Relaxed structures: I41/amd Sn(101) on P63/mmc Zn(0001)

4 cells of Sn(101) on 13 of Zn(0001), with [1-1-1] along [1-100]; the film is strained by +2.9% and −2.7% in the plane and +0.1% along its normal. The learned potential PET-MAD placed the film on the substrate, for up to three pairs of terminations. DFT then relaxed up to 6 Å on each side of the interface, with the rest of the substrate held and the rest of the film rigid, and the same atoms of each slab alone.

The interface (Sn40Zn65), relaxed in r2SCAN+rVV10:
105
Lattice="0 4.5514 0 -17.0804 -2.2757 0 0 0 38.4" pbc="T T F"
Zn -15.774 -1.517 7.465
Zn -13.147 -1.517 7.465
Zn -14.461 0.759 7.465
Zn -11.833 0.759 7.465
Zn -9.205 0.759 7.465
Zn -6.577 0.759 7.465
Zn -3.95 0.759 7.465
Zn -1.322 0.759 7.465
Zn -10.519 3.034 7.465
Zn -7.891 3.034 7.465
Zn -5.263 3.034 7.465
Zn -2.636 3.034 7.465
Zn -0.008 3.034 7.465
Zn -14.458 -0.759 9.843
Zn -11.83 -0.759 9.843
Zn -9.202 -0.759 9.843
Zn -6.574 -0.759 9.843
Zn -15.771 1.516 9.843
Zn -13.144 1.516 9.843
Zn -10.516 1.516 9.843
Zn -7.888 1.516 9.843
Zn -5.261 1.516 9.843
Zn -2.633 1.516 9.843
Zn -0.005 1.516 9.843
Zn -3.947 3.792 9.843
Zn -1.319 3.792 9.843
Zn -15.767 -1.517 12.139
Zn -13.139 -1.517 12.139
Zn -14.453 0.759 12.139
Zn -11.825 0.759 12.139
Zn -9.197 0.759 12.139
Zn -6.569 0.759 12.139
Zn -3.942 0.759 12.139
Zn -1.314 0.759 12.139
Zn -10.511 3.034 12.139
Zn -7.883 3.034 12.139
Zn -5.255 3.034 12.139
Zn -2.628 3.034 12.139
Zn 0 3.034 12.139
Zn -14.456 -0.76 14.416
Zn -11.826 -0.777 14.421
Zn -9.198 -0.762 14.406
Zn -17.066 -0.748 14.443
Zn -6.557 -0.744 14.401
Zn -15.765 1.523 14.422
Zn -13.146 1.501 14.422
Zn -10.518 1.523 14.424
Zn -7.876 1.519 14.397
Zn -5.264 1.533 14.394
Zn -2.618 1.538 14.422
Zn -3.94 3.791 14.428
Zn -1.313 3.803 14.463
Zn -3.955 0.808 16.644
Zn -13.116 -1.553 16.73
Zn -11.783 0.697 16.716
Zn -9.204 0.759 16.683
Zn -7.876 3.038 16.699
Zn -15.737 -1.521 16.825
Zn -14.451 0.724 16.844
Zn -17.074 0.768 16.798
Zn -6.57 0.762 16.795
Zn -1.304 0.783 16.766
Zn -10.499 3.015 16.931
Zn -5.281 3.042 16.858
Zn -2.618 3.053 16.919
Sn -3.808 -0.109 19.327
Sn -12.421 1.515 19.349
Sn -8.094 0.744 19.364
Sn -16.731 2.005 19.485
Sn -14.325 -0.806 19.635
Sn -1.588 1.977 19.635
Sn -9.902 2.996 19.917
Sn -5.631 2.206 20.004
Sn -7.051 -0.573 22.049
Sn -11.338 0.051 22.03
Sn -15.547 0.592 22.053
Sn -2.726 3.389 22.07
Sn -0.376 0.63 22.665
Sn -4.66 1.123 22.714
Sn -8.945 1.744 22.687
Sn -13.222 2.341 22.672
Sn -10.372 -1.138 24.795
Sn -14.642 -0.569 24.795
Sn -1.832 2.276 24.795
Sn -6.102 2.845 24.795
Sn -3.702 0.003 25.5
Sn -7.972 0.572 25.5
Sn -12.242 1.14 25.5
Sn -16.512 1.709 25.5
Sn -13.701 -1.75 27.612
Sn -0.891 1.095 27.612
Sn -5.161 1.664 27.612
Sn -9.431 2.233 27.612
Sn -7.042 -0.607 28.302
Sn -11.312 -0.038 28.302
Sn -15.583 0.531 28.302
Sn -2.772 3.376 28.302
Sn -4.263 0.559 30.342
Sn -8.534 1.128 30.342
Sn -12.804 1.696 30.342
Sn -17.074 2.265 30.342
Sn -10.377 -1.183 30.971
Sn -14.647 -0.614 30.971
Sn -1.837 2.231 30.971
Sn -6.107 2.8 30.971

The strained slab of I41/amd Sn(101) alone (Sn40), relaxed in r2SCAN+rVV10:
40
Lattice="0 4.5514 0 -17.0804 -2.2757 0 0 0 25.6" pbc="T T F"
Sn -8.059 0.585 6.984
Sn -3.781 -0.119 7.074
Sn -1.67 2.159 7.156
Sn -12.407 1.406 7.383
Sn -14.28 -0.934 7.557
Sn -16.874 2.166 7.593
Sn -5.645 2.143 7.712
Sn -9.795 2.833 7.762
Sn -7.058 -0.561 9.672
Sn -2.724 3.307 9.722
Sn -11.253 -0.004 9.81
Sn -15.545 0.483 9.843
Sn -13.251 2.344 10.349
Sn -4.636 1.071 10.42
Sn -0.44 0.576 10.509
Sn -8.88 1.724 10.491
Sn -10.386 -1.177 12.572
Sn -14.657 -0.608 12.572
Sn -1.846 2.237 12.572
Sn -6.116 2.805 12.572
Sn -3.716 -0.037 13.277
Sn -7.986 0.532 13.277
Sn -12.257 1.101 13.277
Sn -16.527 1.67 13.277
Sn -13.716 -1.789 15.389
Sn -0.905 1.056 15.389
Sn -5.175 1.625 15.389
Sn -9.445 2.193 15.389
Sn -7.057 -0.646 16.079
Sn -11.327 -0.077 16.079
Sn -15.597 0.492 16.079
Sn -2.787 3.336 16.079
Sn -4.278 0.519 18.119
Sn -8.548 1.088 18.119
Sn -12.818 1.657 18.119
Sn -0.008 4.502 18.119
Sn -10.392 -1.222 18.748
Sn -14.662 -0.653 18.748
Sn -1.851 2.192 18.748
Sn -6.121 2.76 18.748
